Relaxed structures: R-3c LaCuO3(10-14) on P-3m1 Ta2C(01-11)

2 cells of LaCuO3(10-14) on 5 of Ta2C(01-11), with [12-3-1] along [5-1-4-3]; the film is strained by +2.7% and +0.9% in the plane and −1.1% along its normal. The learned potential PET-MAD placed the film on the substrate, for up to three pairs of terminations. DFT then relaxed up to 6 Å on each side of the interface, with the rest of the substrate held and the rest of the film rigid, and the same atoms of each slab alone.

The interface (25 C, 20 Cu, 20 La, 60 O and 50 Ta atoms), relaxed in r2SCAN+rVV10:
175
Lattice="-7.7565 -5.6192 0 7.7565 -5.6192 0 0 0 38.4" pbc="T T F"
Ta 0.002 -10.177 7.119
C -6.204 -6.011 7.077
C -3.102 -6.011 7.077
C 0.001 -6.011 7.077
C 3.104 -6.011 7.077
C 6.206 -6.011 7.077
Ta -4.652 -4.558 7.119
Ta -1.549 -4.558 7.119
Ta 1.554 -4.558 7.119
Ta 4.656 -4.558 7.119
Ta -4.654 -7.498 7.378
Ta -1.552 -7.498 7.378
Ta 1.551 -7.498 7.378
Ta 4.653 -7.498 7.378
Ta 0 -1.879 7.378
Ta -6.205 -5.855 9.38
Ta -3.103 -5.855 9.38
Ta 0 -5.855 9.38
Ta 3.103 -5.855 9.38
Ta 6.205 -5.855 9.38
C -4.654 -7.378 9.497
C -1.551 -7.378 9.497
C 1.551 -7.378 9.497
C 4.654 -7.378 9.497
C 0 -1.758 9.497
Ta -3.104 -8.909 9.676
Ta -0.002 -8.909 9.676
Ta 3.101 -8.909 9.676
Ta -1.553 -3.29 9.676
Ta 1.55 -3.29 9.676
Ta -4.654 -7.141 11.681
Ta -1.551 -7.141 11.681
Ta 1.551 -7.141 11.681
Ta 4.654 -7.141 11.681
Ta 0 -1.522 11.681
C -3.103 -8.669 11.869
C 0 -8.669 11.869
C 3.103 -8.669 11.869
C -1.551 -3.05 11.869
C 1.551 -3.05 11.869
Ta -6.205 -4.578 12.057
Ta -3.103 -4.578 12.057
Ta 0 -4.578 12.057
Ta 3.103 -4.578 12.057
Ta 6.205 -4.578 12.057
Ta 0.001 -8.424 14.028
Ta -3.113 -8.42 14.058
Ta 3.114 -8.42 14.059
Ta -1.556 -2.796 14.053
Ta 1.558 -2.796 14.052
C -1.551 -9.982 14.195
C 1.553 -9.982 14.195
C -3.105 -4.351 14.24
C 0.001 -4.366 14.168
C 3.107 -4.353 14.238
Ta -1.541 -5.919 14.343
Ta 1.543 -5.92 14.344
Ta -4.637 -5.886 14.435
Ta 4.64 -5.887 14.436
Ta 0.001 -0.278 14.425
Ta -1.584 -9.713 16.296
Ta 1.587 -9.714 16.295
Ta 0 -4.171 16.28
Ta -2.96 -4.056 16.415
Ta 2.963 -4.06 16.411
C -1.54 -5.67 16.488
C 1.544 -5.675 16.487
C 0.001 -11.077 16.584
Ta -3.055 -7.059 16.731
Ta 3.06 -7.061 16.737
C -4.644 -5.525 16.691
C 4.65 -5.527 16.695
Ta 0.001 -7.048 16.917
Ta -1.507 -1.409 16.999
Ta 1.52 -1.416 16.993
O -1.34 -3.434 17.596
O 1.341 -3.441 17.589
O -1.578 -8.313 17.74
O 1.574 -8.312 17.734
O -3.433 -2.486 17.891
O 3.421 -2.482 17.863
O 0.016 -1.47 18.385
O 0.004 -6.319 18.907
Cu -5.276 -6.93 19.495
Cu 5.224 -6.913 19.47
Cu -1.728 -6.5 19.627
Cu 1.732 -6.496 19.639
La 0.003 -3.793 19.694
La 0.032 -9.726 19.753
La -4.107 -3.996 19.891
La 4.158 -3.958 19.871
O -3.44 -6.204 20.15
O 3.424 -6.151 20.197
O 6.055 -5.466 20.434
O -6.039 -5.523 20.581
O 2.002 -2.961 20.553
O -1.961 -2.869 20.633
O -1.605 -8.268 20.834
O 1.681 -8.309 20.792
O 0.025 -4.566 21.978
Cu -1.931 -4.128 22.163
Cu 1.968 -4.091 22.173
O -3.896 -3.843 22.232
O 3.928 -3.789 22.228
Cu -1.898 -9.672 22.276
Cu 1.905 -9.649 22.285
O -0.001 -9.916 22.398
La -0.06 -6.98 22.482
La -3.962 -6.881 22.499
La 3.845 -6.917 22.505
La -0.063 -1.116 22.479
O -2.118 -5.587 23.385
O 1.696 -2.435 23.443
O 5.617 -5.562 23.463
O 1.809 -8.112 23.565
O 2.163 -5.358 23.591
O -1.692 -2.641 23.625
O -1.785 -8.286 23.728
O -5.605 -5.35 23.667
La 0.011 -9.663 24.983
O -3.867 -7.151 24.989
O 3.889 -7.151 24.989
Cu -5.803 -6.842 24.982
Cu -1.925 -6.843 24.982
Cu 1.953 -6.843 24.982
Cu 5.832 -6.843 24.982
O 0.017 -6.532 24.977
La -3.865 -4.025 24.981
La 0.011 -4.044 24.983
La 3.892 -4.025 24.981
O 0.018 -0.912 24.977
O 1.759 -8.395 26.186
O -2.102 -5.286 26.182
O 5.655 -5.286 26.182
O 1.759 -2.775 26.186
O -1.686 -8.125 26.356
O -1.686 -2.506 26.356
O -5.529 -5.582 26.496
O 2.227 -5.582 26.496
O 0.049 -9.992 27.622
Cu 1.994 -9.678 27.636
Cu -1.878 -9.649 27.612
La 0.071 -6.83 27.635
O 0.049 -4.373 27.622
Cu 1.994 -4.059 27.636
Cu -1.878 -4.03 27.612
La 0.071 -1.211 27.635
La -3.784 -6.806 27.704
La 3.973 -6.806 27.704
O -3.814 -3.75 27.673
O 3.942 -3.75 27.673
O 1.807 -8.173 28.715
O 1.807 -2.554 28.715
O -1.657 -8.265 28.817
O -1.657 -2.646 28.817
O -2.068 -5.47 29.173
O 5.689 -5.47 29.173
O -5.553 -5.355 29.315
O 2.203 -5.355 29.315
La 0.087 -9.581 30.235
O -3.809 -7.076 30.213
O 3.947 -7.076 30.213
La 0.088 -3.961 30.235
Cu -1.848 -6.964 30.344
Cu -5.757 -6.936 30.347
Cu 1.999 -6.936 30.347
O 0.072 -6.528 30.285
La -3.795 -3.846 30.3
La 3.961 -3.846 30.3
Cu -1.848 -1.345 30.344
O 0.072 -0.908 30.285
O -1.784 -8.573 31.316
O 1.942 -8.565 31.268
O -1.784 -2.954 31.316
O 1.942 -2.946 31.268

The strained slab of R-3c LaCuO3(10-14) alone (20 Cu, 20 La and 60 O atoms), relaxed in r2SCAN+rVV10:
100
Lattice="-7.7565 -5.6192 0 7.7565 -5.6192 0 0 0 25.92" pbc="T T F"
O -1.903 -8.53 6.639
O 1.824 -8.532 6.601
O -1.903 -2.91 6.639
O 1.824 -2.913 6.601
Cu -5.868 -6.941 7.556
Cu -1.962 -6.925 7.56
Cu 1.889 -6.941 7.556
Cu 5.795 -6.925 7.56
La -3.92 -3.823 7.614
La 3.836 -3.823 7.614
La -0.043 -9.54 7.693
O -3.912 -7.049 7.708
O 3.845 -7.049 7.708
O -0.035 -6.587 7.686
La -0.043 -3.921 7.693
O -0.035 -0.967 7.686
O -2.135 -5.36 8.597
O 5.622 -5.36 8.597
O -5.688 -5.43 8.689
O 2.069 -5.43 8.689
O 1.696 -8.241 9.125
O 1.696 -2.621 9.125
O -1.772 -8.18 9.208
O -1.772 -2.56 9.208
La -3.938 -6.77 10.205
La 3.819 -6.77 10.205
O -3.903 -3.724 10.228
O 3.853 -3.724 10.228
O -0.016 -9.939 10.339
Cu -1.959 -9.648 10.306
Cu 1.915 -9.622 10.312
La -0.036 -6.798 10.291
O -0.016 -4.319 10.339
Cu -1.959 -4.029 10.306
Cu 1.914 -4.003 10.312
La -0.036 -1.179 10.291
O -2.197 -5.535 11.444
O 5.56 -5.535 11.444
O 1.731 -8.136 11.621
O -5.572 -5.343 11.636
O 2.184 -5.343 11.636
O 1.731 -2.517 11.621
O -1.761 -8.322 11.78
O -1.761 -2.703 11.78
O 0.013 -6.504 12.947
O 0.013 -0.884 12.947
La 0.006 -9.635 12.953
O -3.872 -7.123 12.959
O 3.884 -7.123 12.959
Cu -5.808 -6.815 12.952
Cu -1.93 -6.815 12.952
Cu 1.949 -6.815 12.952
Cu 5.827 -6.815 12.952
La -3.87 -3.997 12.952
La 0.006 -4.016 12.953
La 3.887 -3.997 12.952
O 1.754 -8.367 14.156
O -2.107 -5.258 14.152
O 5.65 -5.258 14.152
O 1.754 -2.747 14.156
O -1.69 -8.097 14.326
O -1.69 -2.478 14.326
O -5.534 -5.554 14.466
O 2.223 -5.554 14.466
O 0.045 -9.964 15.592
Cu 1.99 -9.65 15.606
Cu -1.882 -9.621 15.582
La 0.066 -6.802 15.605
O 0.045 -4.345 15.592
Cu -1.883 -4.002 15.582
Cu 1.99 -4.031 15.606
O -3.819 -3.722 15.643
O 3.937 -3.722 15.643
La 0.066 -1.183 15.605
La -3.789 -6.778 15.675
La 3.968 -6.778 15.675
O 1.802 -8.145 16.685
O 1.802 -2.526 16.685
O -1.661 -8.237 16.787
O -1.661 -2.618 16.787
O -2.073 -5.442 17.143
O 5.684 -5.442 17.143
O -5.558 -5.327 17.285
O 2.198 -5.327 17.285
La 0.083 -9.553 18.205
O -3.814 -7.048 18.184
O 3.943 -7.048 18.184
La 0.083 -3.933 18.205
Cu -5.762 -6.908 18.317
Cu -1.853 -6.936 18.314
Cu 1.994 -6.908 18.317
Cu 5.904 -6.936 18.314
O 0.068 -6.5 18.255
La -3.8 -3.818 18.27
La 3.956 -3.818 18.27
O 0.068 -0.88 18.255
O 1.937 -8.537 19.238
O 1.937 -2.918 19.238
O -1.789 -8.545 19.286
O -1.789 -2.926 19.286

The interface (25 C, 20 Cu, 20 La, 60 O and 50 Ta atoms), relaxed in r2SCAN+rVV10:
175
Lattice="-7.7565 -5.6192 0 7.7565 -5.6192 0 0 0 38.4" pbc="T T F"
Ta 0.002 -10.177 7.025
C -6.204 -6.011 6.983
C -3.102 -6.011 6.983
C 0.001 -6.011 6.983
C 3.104 -6.011 6.983
C 6.206 -6.011 6.983
Ta -4.652 -4.558 7.025
Ta -1.549 -4.558 7.025
Ta 1.554 -4.558 7.025
Ta 4.656 -4.558 7.025
Ta -4.654 -7.498 7.285
Ta -1.552 -7.498 7.285
Ta 1.551 -7.498 7.285
Ta 4.653 -7.498 7.285
Ta 0 -1.879 7.285
Ta -6.205 -5.855 9.286
Ta -3.103 -5.855 9.286
Ta 0 -5.855 9.286
Ta 3.103 -5.855 9.286
Ta 6.205 -5.855 9.286
C -4.654 -7.378 9.404
C -1.551 -7.378 9.404
C 1.551 -7.378 9.404
C 4.654 -7.378 9.404
C 0 -1.758 9.404
Ta -3.104 -8.909 9.582
Ta -0.002 -8.909 9.582
Ta 3.101 -8.909 9.582
Ta -1.553 -3.29 9.582
Ta 1.55 -3.29 9.582
Ta -4.654 -7.141 11.588
Ta -1.551 -7.141 11.588
Ta 1.551 -7.141 11.588
Ta 4.654 -7.141 11.588
Ta 0 -1.522 11.588
C -3.103 -8.669 11.775
C 0 -8.669 11.775
C 3.103 -8.669 11.775
C -1.551 -3.05 11.775
C 1.551 -3.05 11.775
Ta -6.205 -4.578 11.963
Ta -3.103 -4.578 11.963
Ta 0 -4.578 11.963
Ta 3.103 -4.578 11.963
Ta 6.205 -4.578 11.963
Ta 1.551 -2.78 13.94
Ta -3.093 -8.423 13.964
Ta -0.03 -8.418 13.974
Ta 3.097 -8.415 13.96
Ta -1.568 -2.796 13.96
C 1.547 -9.974 14.117
C 3.101 -4.362 14.088
C -3.114 -4.338 14.149
C -0.016 -4.341 14.1
C -1.56 -9.953 14.181
Ta -4.635 -5.887 14.301
Ta -1.564 -5.921 14.284
Ta 1.531 -5.881 14.253
Ta 4.663 -5.887 14.3
Ta -0.023 -0.25 14.313
Ta 1.538 -9.724 16.227
Ta -0.046 -4.113 16.193
Ta 3.074 -4.095 16.188
Ta -3.037 -4.063 16.322
C -1.571 -5.629 16.4
C -0.034 -11.176 16.479
Ta -1.6 -9.778 16.527
C 4.623 -5.637 16.458
C -4.672 -5.491 16.527
C 1.557 -5.481 16.513
Ta 3.006 -7.034 16.585
Ta 1.588 -1.402 16.668
Ta 0.008 -6.944 16.802
Ta -1.542 -1.52 16.795
Ta -3.115 -6.945 17.007
O 1.558 -8.261 17.627
O -1.442 -8.102 17.605
O -1.381 -3.467 17.579
O 2.995 -2.677 17.579
O 4.282 -8.119 17.658
O 0.406 -1.95 18.141
O 5.896 -4.546 18.625
O -3.321 -6.64 18.842
O 0.068 -6.323 18.855
Cu -6.481 -6.357 19.352
Cu 5.865 -6.084 19.561
Cu 1.765 -6.002 19.596
La -0.038 -8.932 19.776
Cu -1.641 -6.156 19.783
La -0.308 -3.532 19.914
La -4.138 -3.348 19.941
La 3.87 -3.324 19.878
O 3.421 -5.595 20.224
O -5.862 -4.852 20.188
O -2.408 -4.682 20.742
O 1.668 -2.375 20.703
O -1.789 -1.834 20.732
O -1.86 -7.854 20.956
O 1.638 -7.706 20.976
O -0.18 -9.652 22.167
Cu -2.079 -9.264 22.306
Cu 1.743 -9.152 22.339
O -0.148 -3.97 22.28
Cu 1.793 -3.577 22.285
O 3.755 -3.284 22.298
Cu -2.115 -3.6 22.365
O -4.047 -3.231 22.361
La -4.13 -6.39 22.599
La 3.578 -6.39 22.555
La -0.24 -0.806 22.605
La -0.278 -6.459 22.651
O 5.459 -5.157 23.45
O -2.348 -5.204 23.596
O 1.593 -1.979 23.602
O 1.506 -7.658 23.695
O -5.767 -4.898 23.665
O 1.979 -4.883 23.681
O -1.86 -2.323 23.783
O -1.849 -7.902 23.866
La -0.167 -9.212 25.086
O -4.041 -6.705 25.082
O 3.716 -6.705 25.082
Cu -5.983 -6.394 25.087
Cu -2.105 -6.394 25.087
Cu 1.773 -6.394 25.087
Cu 5.651 -6.394 25.087
O -0.169 -6.086 25.094
La -4.047 -3.574 25.088
La -0.167 -3.593 25.086
La 3.709 -3.574 25.088
O -0.169 -0.467 25.094
O 1.596 -7.951 26.287
O -2.3 -4.842 26.291
O 5.457 -4.842 26.291
O 1.596 -2.332 26.287
O -1.868 -7.657 26.606
O -5.741 -5.138 26.609
O 2.016 -5.138 26.609
O -1.868 -2.038 26.606
Cu -2.059 -9.192 27.749
Cu 1.819 -9.222 27.749
Cu -2.059 -3.573 27.749
Cu 1.819 -3.603 27.749
O -0.113 -9.504 27.774
La -4.003 -6.402 27.78
La -0.126 -6.394 27.779
La 3.753 -6.402 27.78
O -0.113 -3.885 27.774
O -3.992 -3.289 27.785
O 3.764 -3.289 27.785
La -0.126 -0.775 27.779
O 1.65 -7.71 28.82
O -2.221 -5.086 28.819
O 5.536 -5.086 28.819
O 1.65 -2.091 28.82
O -1.808 -7.867 29.454
O -5.687 -4.933 29.456
O 2.07 -4.933 29.456
O -1.808 -2.248 29.454
La -0.024 -9.266 30.395
O -3.915 -6.678 30.373
O 3.841 -6.678 30.373
O -0.035 -6.12 30.378
La -0.023 -3.647 30.395
La -3.9 -3.532 30.397
La 3.856 -3.532 30.397
O -0.035 -0.5 30.378
Cu -5.855 -6.549 30.461
Cu 1.901 -6.549 30.461
Cu -1.977 -6.25 30.461
Cu 5.78 -6.25 30.461
O 1.808 -8.168 31.388
O -2.07 -4.632 31.388
O 5.686 -4.632 31.388
O 1.808 -2.549 31.388

The strained slab of R-3c LaCuO3(10-14) alone (20 Cu, 20 La and 60 O atoms), relaxed in r2SCAN+rVV10:
100
Lattice="-7.7565 -5.6192 0 7.7565 -5.6192 0 0 0 25.6" pbc="T T F"
O -2.218 -7.933 6.502
O -6.096 -4.447 6.503
O 1.662 -4.447 6.503
O -2.217 -2.315 6.503
Cu -2.296 -6.326 7.42
Cu 5.46 -6.328 7.421
Cu -6.175 -6.053 7.421
Cu 1.583 -6.053 7.422
La -0.382 -9.055 7.492
O -4.234 -6.438 7.536
O 3.523 -6.443 7.537
O -0.355 -5.94 7.536
La -0.381 -3.437 7.493
La -4.26 -3.326 7.494
La 3.497 -3.323 7.494
O -0.355 -0.32 7.537
O 1.426 -7.665 8.447
O -2.45 -4.716 8.447
O 5.304 -4.716 8.445
O 1.427 -2.045 8.446
O -2.077 -7.506 9.08
O -5.953 -4.874 9.082
O 1.803 -4.874 9.082
O -2.075 -1.886 9.082
O -0.283 -9.273 10.121
Cu -2.217 -9.016 10.149
Cu 1.661 -8.982 10.149
La -4.152 -6.202 10.104
La -0.277 -6.179 10.103
La 3.604 -6.201 10.104
O -0.282 -3.654 10.123
Cu -2.217 -3.397 10.15
Cu 1.661 -3.363 10.15
O -4.161 -3.107 10.124
O 3.595 -3.107 10.124
La -0.275 -0.558 10.103
O 1.484 -7.435 11.276
O -2.391 -4.942 11.277
O 5.366 -4.942 11.277
O 1.485 -1.816 11.276
O -2.001 -7.753 11.658
O -5.886 -4.624 11.661
O 1.872 -4.624 11.662
O -2.001 -2.135 11.658
La -0.222 -9.008 12.788
O -4.096 -6.501 12.783
O 3.661 -6.501 12.783
Cu -6.038 -6.19 12.788
Cu -2.16 -6.19 12.788
Cu 1.719 -6.19 12.788
Cu 5.597 -6.19 12.788
O -0.224 -5.882 12.795
La -4.102 -3.37 12.789
La -0.222 -3.389 12.788
La 3.654 -3.37 12.789
O -0.224 -0.263 12.795
O 1.541 -7.747 13.988
O -2.355 -4.638 13.992
O 5.402 -4.638 13.992
O 1.541 -2.128 13.988
O -1.923 -7.453 14.307
O -5.796 -4.934 14.31
O 1.961 -4.934 14.31
O -1.923 -1.834 14.307
Cu 1.764 -9.018 15.45
Cu 1.764 -3.399 15.45
O -0.167 -9.3 15.475
Cu -2.114 -8.988 15.45
La -4.058 -6.198 15.481
La -0.18 -6.19 15.48
La 3.699 -6.198 15.481
O -0.167 -3.681 15.475
Cu -2.114 -3.369 15.45
O -4.047 -3.085 15.486
O 3.71 -3.085 15.486
La -0.18 -0.571 15.48
O 1.595 -7.507 16.521
O -2.275 -4.882 16.52
O 5.481 -4.882 16.52
O 1.595 -1.887 16.521
O -1.862 -7.663 17.155
O -5.742 -4.729 17.157
O 2.015 -4.729 17.157
O -1.862 -2.044 17.155
La -0.078 -9.062 18.096
O -3.97 -6.474 18.074
O 3.787 -6.474 18.074
O -0.09 -5.916 18.079
La -0.078 -3.443 18.096
La -3.955 -3.328 18.098
La 3.802 -3.328 18.098
O -0.09 -0.296 18.079
Cu -5.91 -6.345 18.162
Cu 1.847 -6.345 18.162
Cu -2.031 -6.046 18.162
Cu 5.725 -6.046 18.162
O 1.754 -7.964 19.089
O -2.125 -4.428 19.089
O 5.631 -4.428 19.089
O 1.754 -2.345 19.089
